Relaxed structures from a DFT study of Os on W's site at the 1/2⟨111⟩ edge dislocation in W (Im-3m)

They can include metastable forms and reference structures, such as a clean host or a free molecule. Learned potentials proposed many of the starting structures, and made any amorphous part.

The defect in the dipole's cell (OsW608), relaxed in PBEsol with the first 429 atoms held:
609
Lattice="39.8148 0 0 0.4843 31.2347 -2.5757 0 0 7.7272" pbc="T T T"
W 0.711 15.689 -1.291
W 3.355 15.82 -1.294
W 16.659 15.759 -1.286
W 6.01 15.929 -1.294
W 14.012 15.882 -1.284
W 8.679 15.984 -1.291
W 11.351 15.967 -1.287
W 27.293 19.743 -1.307
W 29.903 19.706 -1.28
W 32.508 19.807 -1.268
W 24.691 19.888 -1.308
W 22.074 20.048 -1.298
W 35.114 19.969 -1.275
W 37.748 20.111 -1.284
W 0.592 20.234 -1.29
W 19.429 20.182 -1.291
W 3.272 20.339 -1.292
W 16.762 20.297 -1.286
W 5.967 20.417 -1.292
W 11.377 20.444 -1.288
W 14.076 20.389 -1.286
W 8.672 20.455 -1.29
W 28.317 24.322 -1.302
W 25.301 24.433 -1.316
W 34.634 24.493 -1.264
W 22.467 24.559 -1.307
W 37.432 24.606 -1.277
W 0.388 24.712 -1.285
W 19.688 24.675 -1.297
W 3.152 24.807 -1.289
W 16.925 24.777 -1.291
W 5.909 24.88 -1.291
W 8.663 24.918 -1.29
W 11.415 24.911 -1.289
W 14.168 24.861 -1.289
W 28.538 28.661 -1.29
W 31.413 28.692 -1.287
W 25.661 28.755 -1.287
W 34.294 28.822 -1.287
W 22.781 28.905 -1.29
W 19.92 29.047 -1.291
W 37.164 28.962 -1.287
W 40.011 29.091 -1.287
W 3.028 29.21 -1.289
W 17.08 29.177 -1.29
W 5.849 29.31 -1.29
W 14.257 29.289 -1.29
W 8.653 29.368 -1.291
W 11.45 29.361 -1.29
W 31.744 24.36 -1.244
W 5.374 9.097 -0.057
W 7.901 9.272 -0.063
W 26.541 22.045 -0.076
W 0.574 0.068 -0.001
W 17.627 0.074 -0.002
W 3.426 0.197 -0.001
W 14.772 0.211 -0.003
W 6.273 0.311 -0.003
W 11.928 0.324 0
W 9.102 0.365 -0.002
W 37.372 4.295 -0.003
W 0.37 4.408 -0.006
W 3.21 4.536 -0.01
W 14.991 4.553 0.006
W 6.105 4.687 -0.01
W 12.079 4.715 -0.001
W 9.093 4.819 0
W 37.193 8.722 -0.002
W 39.901 8.827 -0.008
W 2.76 8.949 -0.023
W 10.375 9.293 0.041
W 37.052 13.234 0.002
W 39.701 13.363 0
W 2.523 13.502 -0.004
W 5.157 13.643 -0.005
W 7.801 13.742 -0.004
W 13.098 13.666 0.002
W 10.452 13.753 0
W 34.318 17.644 0.003
W 36.952 17.787 0.001
W 18.472 17.949 0.001
W 39.592 17.923 -0.003
W 2.43 18.047 -0.005
W 5.097 18.148 -0.005
W 15.82 18.071 0.002
W 7.779 18.21 -0.003
W 10.468 18.217 0
W 13.151 18.166 0.002
W 29.042 21.943 -0.008
W 23.981 22.227 -0.038
W 34.084 22.199 0.041
W 36.724 22.337 0.015
W 21.334 22.366 -0.014
W 18.644 22.481 -0.005
W 39.41 22.452 0.003
W 2.308 22.552 -0.002
W 5.031 22.632 -0.004
W 15.933 22.578 -0.001
W 7.758 22.681 -0.003
W 10.486 22.687 -0.001
W 13.212 22.651 0
W 27.516 26.477 0.012
W 30.499 26.459 -0.01
W 24.566 26.638 -0.007
W 33.462 26.607 0.008
W 21.699 26.785 -0.009
W 36.336 26.751 0.008
W 18.875 26.91 -0.005
W 39.164 26.873 0.003
W 2.158 26.983 0
W 16.072 27.02 -0.002
W 4.952 27.076 -0.002
W 7.733 27.134 -0.003
W 10.508 27.145 -0.002
W 13.285 27.104 -0.001
W 33.269 30.965 0
W 36.119 31.087 -0.002
W 38.972 31.217 -0.001
W 12.895 9.13 0.063
W 31.534 22.019 0.076
W 7.845 6.914 1.249
W 36.509 2.071 1.286
W 39.346 2.193 1.285
W 2.385 2.325 1.284
W 13.895 2.44 1.286
W 5.261 2.468 1.286
W 8.141 2.579 1.282
W 11.014 2.568 1.288
W 36.365 6.465 1.286
W 39.13 6.564 1.281
W 2.091 6.674 1.271
W 4.908 6.789 1.259
W 14.248 6.765 1.31
W 11.331 6.902 1.325
W 36.219 10.936 1.29
W 38.894 11.047 1.287
W 1.731 11.175 1.279
W 4.355 11.326 1.27
W 14.775 11.3 1.302
W 6.958 11.479 1.267
W 9.565 11.543 1.288
W 12.173 11.461 1.306
W 36.124 15.464 1.291
W 38.766 15.598 1.287
W 1.592 15.734 1.284
W 14.896 15.844 1.292
W 4.239 15.86 1.281
W 12.24 15.945 1.29
W 6.899 15.955 1.283
W 9.57 15.986 1.287
W 28.16 19.714 1.275
W 30.771 19.728 1.302
W 25.556 19.831 1.266
W 33.374 19.86 1.307
W 22.949 19.998 1.275
W 35.988 20.02 1.298
W 20.313 20.139 1.283
W 38.631 20.154 1.289
W 1.483 20.271 1.284
W 17.653 20.261 1.288
W 4.169 20.369 1.283
W 6.868 20.435 1.285
W 12.278 20.431 1.289
W 14.973 20.361 1.29
W 9.574 20.457 1.287
W 29.625 24.324 1.299
W 26.275 24.381 1.25
W 32.724 24.407 1.321
W 23.402 24.52 1.266
W 35.573 24.531 1.308
W 20.612 24.637 1.277
W 38.357 24.643 1.295
W 1.309 24.746 1.289
W 17.845 24.745 1.283
W 4.072 24.835 1.286
W 15.086 24.836 1.286
W 6.828 24.898 1.285
W 9.58 24.921 1.286
W 12.332 24.899 1.287
W 26.622 28.713 1.289
W 29.496 28.659 1.29
W 32.372 28.73 1.287
W 23.739 28.855 1.287
W 35.253 28.87 1.289
W 20.871 29.001 1.285
W 38.115 29.006 1.289
W 1.141 29.131 1.288
W 18.025 29.135 1.285
W 3.97 29.246 1.286
W 6.786 29.336 1.285
W 12.383 29.343 1.285
W 15.196 29.255 1.286
W 9.586 29.374 1.285
W 3.644 8.994 2.544
W 6.228 9.16 2.504
W 8.746 9.3 2.54
W 27.375 21.99 2.507
W 24.843 22.174 2.525
W 18.579 0.028 2.575
W 1.525 0.112 2.575
W 4.377 0.238 2.574
W 15.724 0.166 2.573
W 7.218 0.338 2.571
W 12.874 0.291 2.574
W 10.042 0.362 2.574
W 35.505 4.226 2.575
W 38.308 4.331 2.572
W 1.313 4.449 2.568
W 4.167 4.583 2.566
W 7.089 4.737 2.574
W 13.058 4.661 2.581
W 10.076 4.81 2.566
W 38.098 8.755 2.572
W 0.982 8.865 2.564
W 13.754 9.07 2.625
W 11.222 9.255 2.642
W 37.936 13.276 2.577
W 0.766 13.408 2.574
W 3.401 13.55 2.571
W 13.976 13.623 2.578
W 6.037 13.683 2.571
W 11.336 13.732 2.577
W 8.685 13.758 2.573
W 32.56 17.559 2.578
W 35.196 17.692 2.578
W 37.831 17.834 2.575
W 19.353 17.905 2.576
W 0.66 17.966 2.572
W 16.705 18.033 2.577
W 3.317 18.084 2.57
W 14.043 18.138 2.578
W 5.99 18.174 2.571
W 8.675 18.219 2.573
W 11.364 18.205 2.576
W 29.852 21.943 2.608
W 32.369 22.081 2.645
W 34.953 22.248 2.605
W 22.222 22.323 2.556
W 19.544 22.444 2.569
W 37.614 22.377 2.585
W 0.498 22.487 2.577
W 16.838 22.548 2.574
W 3.215 22.581 2.572
W 14.12 22.63 2.576
W 5.939 22.653 2.572
W 8.667 22.688 2.573
W 11.395 22.68 2.575
W 28.518 26.434 2.583
W 31.505 26.505 2.575
W 25.536 26.583 2.568
W 22.649 26.739 2.566
W 34.427 26.659 2.583
W 37.282 26.793 2.581
W 19.814 26.871 2.57
W 40.102 26.911 2.577
W 3.09 27.016 2.574
W 17.005 26.986 2.572
W 5.88 27.1 2.573
W 8.658 27.144 2.573
W 11.433 27.137 2.574
W 14.212 27.08 2.574
W 34.218 31.004 2.575
W 37.07 31.13 2.574
W 3.022 6.712 3.841
W 5.87 6.835 3.829
W 5.223 11.382 3.842
W 7.826 11.514 3.846
W 26.424 19.783 3.842
W 23.821 19.945 3.847
W 27.263 24.342 3.824
W 24.346 24.479 3.839
W 21.538 24.598 3.849
W 34.625 1.996 3.863
W 37.454 2.111 3.861
W 0.48 2.236 3.86
W 3.342 2.372 3.86
W 14.856 2.39 3.862
W 6.223 2.512 3.862
W 11.973 2.532 3.86
W 9.099 2.584 3.859
W 37.286 6.497 3.86
W 0.238 6.599 3.854
W 8.96 6.919 3.85
W 12.319 6.864 3.899
W 37.113 10.971 3.865
W 39.78 11.088 3.86
W 2.609 11.222 3.852
W 13.041 11.413 3.883
W 10.437 11.53 3.874
W 34.358 15.382 3.868
W 37.005 15.508 3.865
W 39.646 15.643 3.862
W 2.473 15.778 3.858
W 15.778 15.802 3.867
W 5.124 15.897 3.857
W 13.127 15.916 3.867
W 7.788 15.974 3.86
W 10.46 15.981 3.864
W 29.031 19.7 3.86
W 31.639 19.763 3.882
W 34.242 19.916 3.879
W 21.195 20.095 3.856
W 36.866 20.067 3.87
W 18.542 20.222 3.863
W 39.518 20.195 3.863
W 2.377 20.306 3.859
W 15.868 20.331 3.865
W 5.068 20.395 3.859
W 7.77 20.447 3.861
W 13.178 20.412 3.865
W 10.476 20.453 3.863
W 30.748 24.329 3.899
W 33.686 24.453 3.89
W 36.505 24.568 3.879
W 18.767 24.71 3.857
W 39.28 24.678 3.868
W 2.231 24.778 3.863
W 16.005 24.808 3.861
W 4.99 24.859 3.861
W 7.746 24.911 3.861
W 10.498 24.919 3.862
W 13.25 24.882 3.862
W 27.58 28.676 3.862
W 30.454 28.664 3.868
W 24.7 28.804 3.863
W 33.333 28.774 3.864
W 36.209 28.917 3.865
W 21.824 28.954 3.861
W 39.063 29.049 3.864
W 18.971 29.092 3.86
W 2.086 29.171 3.863
W 16.137 29.217 3.861
W 4.91 29.28 3.861
W 13.319 29.319 3.861
W 7.72 29.356 3.861
W 10.518 29.371 3.861
W 16.676 0.12 5.149
W 5.325 0.277 5.149
W 13.822 0.253 5.149
W 8.161 0.356 5.148
W 36.438 4.259 5.149
W 39.246 4.369 5.146
W 2.259 4.491 5.142
W 5.133 4.634 5.141
W 11.078 4.768 5.137
W 39.001 8.79 5.146
W 1.873 8.905 5.135
W 4.513 9.043 5.108
W 7.064 9.223 5.073
W 1.645 13.455 5.149
W 4.278 13.598 5.146
W 6.918 13.717 5.147
W 38.711 17.879 5.149
W 1.544 18.008 5.147
W 4.206 18.118 5.146
W 6.884 18.195 5.147
W 28.222 21.951 5.107
W 25.703 22.115 5.086
W 23.107 22.277 5.124
W 20.442 22.406 5.141
W 17.742 22.515 5.148
W 4.122 22.608 5.147
W 6.848 22.669 5.148
W 29.501 26.424 5.149
W 23.604 26.691 5.143
W 20.755 26.829 5.144
W 17.939 26.949 5.147
W 6.806 27.119 5.148
W 9.583 27.148 5.149
W 15.141 27.052 5.149
W 39.438 0.025 5.15
W 2.475 0.155 5.151
W 10.984 0.347 5.151
W 14.028 4.606 5.156
W 8.095 4.783 5.159
W 12.057 9.2 5.225
W 9.556 9.3 5.156
W 36.167 13.195 5.154
W 38.819 13.319 5.152
W 14.854 13.577 5.154
W 12.218 13.703 5.154
W 9.568 13.762 5.15
W 33.439 17.599 5.154
W 36.074 17.739 5.153
W 17.589 17.992 5.153
W 14.932 18.106 5.154
W 9.572 18.221 5.15
W 12.259 18.189 5.153
W 30.696 21.97 5.212
W 33.223 22.145 5.207
W 35.836 22.293 5.172
W 38.511 22.415 5.157
W 1.403 22.52 5.151
W 15.027 22.606 5.151
W 9.577 22.69 5.15
W 12.304 22.668 5.151
W 26.515 26.529 5.15
W 32.489 26.555 5.159
W 35.384 26.706 5.16
W 38.225 26.834 5.155
W 1.223 26.947 5.152
W 4.022 27.047 5.15
W 12.358 27.123 5.15
W 32.322 30.931 5.152
W 35.168 31.045 5.15
W 38.021 31.173 5.15
W 35.567 2.032 6.438
W 38.399 2.151 6.436
W 1.431 2.28 6.436
W 15.814 2.339 6.439
W 4.301 2.42 6.437
W 12.933 2.49 6.436
W 7.182 2.55 6.436
W 10.057 2.582 6.439
W 38.208 6.53 6.435
W 1.163 6.636 6.426
W 3.961 6.749 6.413
W 6.849 6.882 6.393
W 38.005 11.008 6.439
W 0.849 11.131 6.433
W 3.483 11.273 6.424
W 6.089 11.435 6.417
W 8.694 11.537 6.429
W 35.241 15.422 6.443
W 37.886 15.553 6.44
W 13.293 6.811 6.466
W 10.273 6.922 6.451
W 13.906 11.357 6.457
W 11.304 11.501 6.455
W 19.299 15.621 -1.289
W 26.236 4.123 -0.002
W 29.007 4.102 -0.004
W 31.787 4.125 0.001
W 23.454 4.19 0.002
W 34.573 4.195 0
W 20.658 4.296 0.002
W 17.841 4.415 0.005
W 23.58 8.637 -0.025
W 26.294 8.575 0.01
W 29.01 8.553 0.006
W 31.745 8.574 0.003
W 34.473 8.634 0.002
W 20.857 8.728 -0.002
W 18.155 8.838 0.006
W 15.491 8.968 0.025
W 29.019 13.015 -0.004
W 31.71 13.046 0.002
W 23.663 13.14 -0.002
W 26.335 13.051 -0.005
W 34.389 13.124 0.003
W 21.008 13.25 -0.004
W 18.364 13.384 -0.001
W 15.732 13.527 0.002
W 26.378 17.539 -0.004
W 29.028 17.48 -0.001
W 31.678 17.524 0.003
W 23.742 17.667 -0.004
W 21.111 17.811 -0.002
W 27.611 30.896 -0.002
W 30.434 30.888 0.001
W 24.773 30.993 0
W 21.92 31.124 0
W 25.276 1.925 1.288
W 28.077 1.874 1.288
W 30.873 1.889 1.287
W 22.459 2.029 1.288
W 33.684 1.963 1.288
W 19.625 2.154 1.29
W 16.771 2.291 1.288
W 28.095 6.327 1.29
W 30.848 6.333 1.29
W 22.594 6.438 1.287
W 25.346 6.366 1.287
W 33.604 6.384 1.289
W 19.831 6.534 1.29
W 17.059 6.646 1.3
W 25.418 10.825 1.284
W 28.117 10.787 1.288
W 30.823 10.795 1.29
W 33.526 10.847 1.291
W 22.731 10.91 1.282
W 20.056 11.02 1.285
W 17.403 11.149 1.292
W 25.469 15.328 1.282
W 28.134 15.259 1.285
W 30.806 15.267 1.288
W 33.472 15.345 1.292
W 22.819 15.439 1.283
W 20.179 15.575 1.287
W 17.54 15.713 1.289
W 27.164 4.104 2.573
W 29.936 4.1 2.576
W 32.715 4.143 2.576
W 24.385 4.166 2.576
W 21.597 4.264 2.58
W 18.784 4.374 2.579
W 15.946 4.505 2.582
W 24.474 8.614 2.563
W 27.189 8.563 2.598
W 29.925 8.555 2.579
W 32.656 8.59 2.579
W 21.767 8.695 2.569
W 35.38 8.661 2.577
W 19.054 8.8 2.579
W 16.375 8.921 2.593
W 27.232 13.039 2.57
W 29.919 13.022 2.576
W 24.555 13.101 2.572
W 32.606 13.068 2.578
W 21.895 13.205 2.575
W 35.279 13.158 2.579
W 19.245 13.338 2.573
W 16.608 13.479 2.576
W 27.261 17.511 2.572
W 29.911 17.483 2.576
W 24.621 17.619 2.571
W 21.989 17.764 2.573
W 28.553 30.882 2.576
W 31.377 30.904 2.578
W 25.721 30.952 2.575
W 22.872 31.079 2.576
W 20.016 31.216 2.575
W 26.211 1.901 3.864
W 29.01 1.87 3.864
W 31.808 1.907 3.864
W 23.4 1.99 3.864
W 20.572 2.111 3.864
W 17.725 2.244 3.864
W 26.265 6.338 3.859
W 29.011 6.324 3.867
W 31.766 6.346 3.865
W 23.525 6.423 3.871
W 34.524 6.407 3.864
W 20.754 6.502 3.867
W 17.985 6.607 3.871
W 15.194 6.724 3.883
W 26.32 10.818 3.858
W 29.017 10.784 3.866
W 31.726 10.808 3.865
W 23.635 10.865 3.865
W 34.426 10.874 3.867
W 20.946 10.981 3.861
W 18.284 11.105 3.865
W 15.649 11.246 3.874
W 26.356 15.297 3.859
W 29.026 15.256 3.862
W 31.697 15.287 3.866
W 23.701 15.399 3.858
W 21.058 15.528 3.86
W 18.419 15.667 3.864
W 22.657 8.664 5.148
W 28.125 13.023 5.15
W 25.444 13.072 5.147
W 22.778 13.169 5.148
W 20.126 13.294 5.149
W 28.144 17.489 5.149
W 25.499 17.577 5.147
W 22.866 17.715 5.147
W 25.311 4.144 5.151
W 28.085 4.101 5.151
W 30.861 4.11 5.152
W 22.526 4.226 5.152
W 33.642 4.167 5.152
W 19.722 4.335 5.154
W 16.897 4.46 5.158
Os 25.384 8.592 5.15
W 28.117 8.554 5.153
W 30.84 8.563 5.156
W 33.563 8.611 5.154
W 36.287 8.69 5.152
W 19.95 8.763 5.15
W 17.265 8.878 5.163
W 14.616 9.017 5.187
W 30.815 13.031 5.153
W 33.498 13.093 5.154
W 17.487 13.43 5.151
W 30.796 17.5 5.153
W 20.233 17.859 5.151
W 26.667 30.921 5.15
W 29.493 30.878 5.152
W 23.822 31.033 5.153
W 20.968 31.171 5.152
W 27.145 1.884 6.439
W 29.941 1.877 6.441
W 32.745 1.933 6.44
W 24.339 1.956 6.439
W 21.515 2.068 6.44
W 18.676 2.198 6.441
W 27.167 6.347 6.433
W 29.929 6.327 6.44
W 24.427 6.376 6.443
W 32.686 6.362 6.442
W 35.442 6.435 6.439
W 21.676 6.469 6.438
W 18.909 6.57 6.445
W 27.206 10.782 6.431
W 29.921 10.786 6.439
W 32.628 10.826 6.443
W 21.839 10.944 6.433
W 24.517 10.86 6.439
W 35.322 10.903 6.442
W 19.169 11.062 6.439
W 16.523 11.196 6.447
W 27.244 15.275 6.436
W 29.916 15.256 6.44
W 32.585 15.313 6.443
W 24.584 15.36 6.433
W 21.937 15.485 6.435
W 16.128 6.685 6.456

The defect in the perfect supercell (OsW215), relaxed in PBEsol with the first 40 atoms held:
216
Lattice="21.8559 0 0 10.9279 20.0759 3.8636 0 0 7.7272" pbc="T T T"
W 13.66 0 0
W 14.571 0 2.576
W 14.571 8.923 2.576
W 9.107 13.384 2.576
W 11.839 13.384 2.576
W 14.571 13.384 2.576
W 17.303 13.384 2.576
W 13.66 2.231 3.864
W 13.66 6.692 3.864
W 13.66 11.153 3.864
W 21.856 15.615 3.864
W 24.588 15.615 3.864
W 27.32 15.615 3.864
W 12.749 0 5.152
W 12.749 8.923 5.152
W 10.017 13.384 5.152
W 12.749 13.384 5.152
W 15.481 13.384 5.152
W 18.213 13.384 5.152
W 23.677 17.845 5.152
W 26.409 17.845 5.152
W 11.839 11.153 6.439
W 14.571 11.153 6.439
W 20.035 15.615 6.439
W 22.767 15.615 6.439
W 25.499 15.615 6.439
W 28.231 15.615 6.439
W 13.66 8.923 7.727
W 10.928 13.384 7.727
W 13.66 13.384 7.727
W 16.392 13.384 7.727
W 24.588 17.845 7.727
W 12.749 11.153 9.015
W 15.481 11.153 9.015
W 20.945 15.615 9.015
W 23.677 15.615 9.015
W 26.409 15.615 9.015
W 29.141 15.615 9.015
W 22.767 17.845 10.303
W 25.499 17.845 10.303
W 0.003 0.004 0.001
W 2.733 0.006 0.001
W 5.462 0.004 0.001
W 8.194 0.003 0.001
W 10.928 0.001 0.001
W 16.393 0.001 0
W 19.126 0.002 0.001
W 1.82 2.224 1.294
W 4.541 2.247 1.283
W 7.283 2.234 1.288
W 10.017 2.23 1.29
W 12.749 2.232 1.288
W 15.482 2.231 1.288
W 18.216 2.232 1.288
W 20.952 2.234 1.285
W 7.283 6.689 1.289
W 10.017 6.692 1.29
W 12.749 6.692 1.288
W 15.482 6.692 1.288
W 18.215 6.691 1.288
W 23.676 6.698 1.293
W 0.911 -0.002 2.579
W 3.642 0.005 2.575
W 6.37 0.008 2.573
W 9.105 0.002 2.577
W 11.839 0 2.577
W 17.303 0.001 2.576
W 20.037 0.002 2.576
W 3.646 4.462 2.589
W 6.366 4.462 2.583
W 9.105 4.462 2.578
W 11.839 4.462 2.576
W 14.572 4.462 2.576
W 17.302 4.461 2.575
W 20.038 4.461 2.574
W 22.779 4.46 2.554
W 6.37 8.917 2.573
W 9.105 8.921 2.577
W 11.838 8.923 2.576
W 17.303 8.922 2.576
W 20.036 8.921 2.576
W 22.767 8.924 2.579
W 25.497 8.919 2.576
W 20.035 13.383 2.576
W 22.766 13.384 2.576
W 25.498 13.383 2.576
W 28.231 13.383 2.576
W 2.733 2.237 3.865
W 5.462 2.235 3.865
W 8.194 2.233 3.866
W 10.927 2.231 3.865
W 16.394 2.231 3.863
W 19.127 2.233 3.862
W 21.86 2.233 3.864
W 5.461 6.69 3.866
W 8.194 6.691 3.866
W 10.927 6.691 3.865
W 16.394 6.691 3.863
W 19.127 6.69 3.862
W 21.86 6.689 3.864
W 24.588 6.686 3.865
W 8.195 11.152 3.863
W 10.927 11.153 3.864
W 16.393 11.153 3.864
W 19.126 11.151 3.865
W 21.857 11.151 3.864
W 24.588 11.153 3.864
W 27.32 11.151 3.864
W 10.929 15.616 3.864
W 13.66 15.614 3.864
W 16.392 15.616 3.864
W 19.123 15.616 3.864
W 30.052 15.615 3.863
W 4.554 0 5.15
W 20.955 4.461 5.147
W 23.677 4.461 5.141
W 26.41 8.925 5.15
W 1.823 0.004 5.153
W 7.285 0.003 5.152
W 10.017 0.001 5.152
W 15.482 0 5.151
W 18.215 0.002 5.151
W 20.951 0.006 5.156
W 4.543 4.463 5.177
W 7.283 4.462 5.156
W 10.018 4.462 5.153
W 12.749 4.461 5.152
W 15.482 4.461 5.152
W 18.216 4.461 5.151
W 7.284 8.921 5.153
W 10.017 8.922 5.152
W 15.482 8.922 5.151
W 18.215 8.921 5.152
W 20.951 8.915 5.155
W 23.679 8.918 5.154
W 7.285 13.383 5.152
W 20.946 13.383 5.152
W 23.678 13.383 5.152
W 26.41 13.384 5.151
W 10.017 17.846 5.152
W 12.75 17.848 5.152
W 15.481 17.848 5.151
W 18.212 17.848 5.152
W 20.944 17.847 5.152
W 29.142 17.846 5.152
W 3.646 2.225 6.437
W 6.371 2.235 6.444
W 9.106 2.232 6.441
W 11.839 2.231 6.44
W 14.572 2.231 6.44
W 17.303 2.231 6.438
W 20.038 2.233 6.44
W 22.78 2.247 6.447
W 3.646 6.7 6.436
W 6.37 6.689 6.445
W 9.105 6.691 6.441
W 11.839 6.692 6.44
W 14.572 6.691 6.44
W 17.304 6.692 6.438
W 20.039 6.689 6.441
W 22.781 6.676 6.447
W 6.375 11.153 6.439
W 9.106 11.153 6.439
W 17.304 11.152 6.44
W 20.036 11.151 6.439
W 22.768 11.152 6.441
W 25.498 11.152 6.44
W 9.107 15.616 6.439
W 11.838 15.615 6.44
W 14.57 15.616 6.44
W 17.302 15.616 6.44
Os 2.733 4.461 7.73
W 5.472 4.463 7.73
W 8.2 4.461 7.732
W 10.926 4.462 7.728
W 13.661 4.461 7.728
W 16.395 4.461 7.728
W 19.122 4.462 7.724
W 21.849 4.461 7.727
W 5.462 8.919 7.728
W 8.194 8.921 7.728
W 10.927 8.922 7.728
W 16.393 8.922 7.727
W 19.126 8.92 7.728
W 21.859 8.919 7.728
W 24.588 8.918 7.729
W 8.196 13.384 7.728
W 19.125 13.383 7.727
W 21.857 13.383 7.727
W 24.588 13.385 7.727
W 27.32 13.383 7.728
W 10.928 17.848 7.728
W 13.66 17.846 7.728
W 16.392 17.848 7.727
W 19.122 17.848 7.726
W 21.855 17.846 7.727
W 27.321 17.846 7.728
W 30.054 17.847 7.729
W 4.541 6.676 9.01
W 20.951 6.689 9.013
W 7.284 11.151 9.016
W 10.016 11.152 9.015
W 18.214 11.152 9.016
W 20.946 11.152 9.016
W 23.678 11.152 9.015
W 26.409 11.152 9.015
W 10.018 15.616 9.015
W 12.75 15.616 9.015
W 15.482 15.615 9.015
W 18.213 15.616 9.015
W 11.839 17.847 10.304
W 14.571 17.847 10.304
W 17.302 17.847 10.303
W 20.034 17.846 10.303
W 28.232 17.847 10.303
W 30.964 17.848 10.303
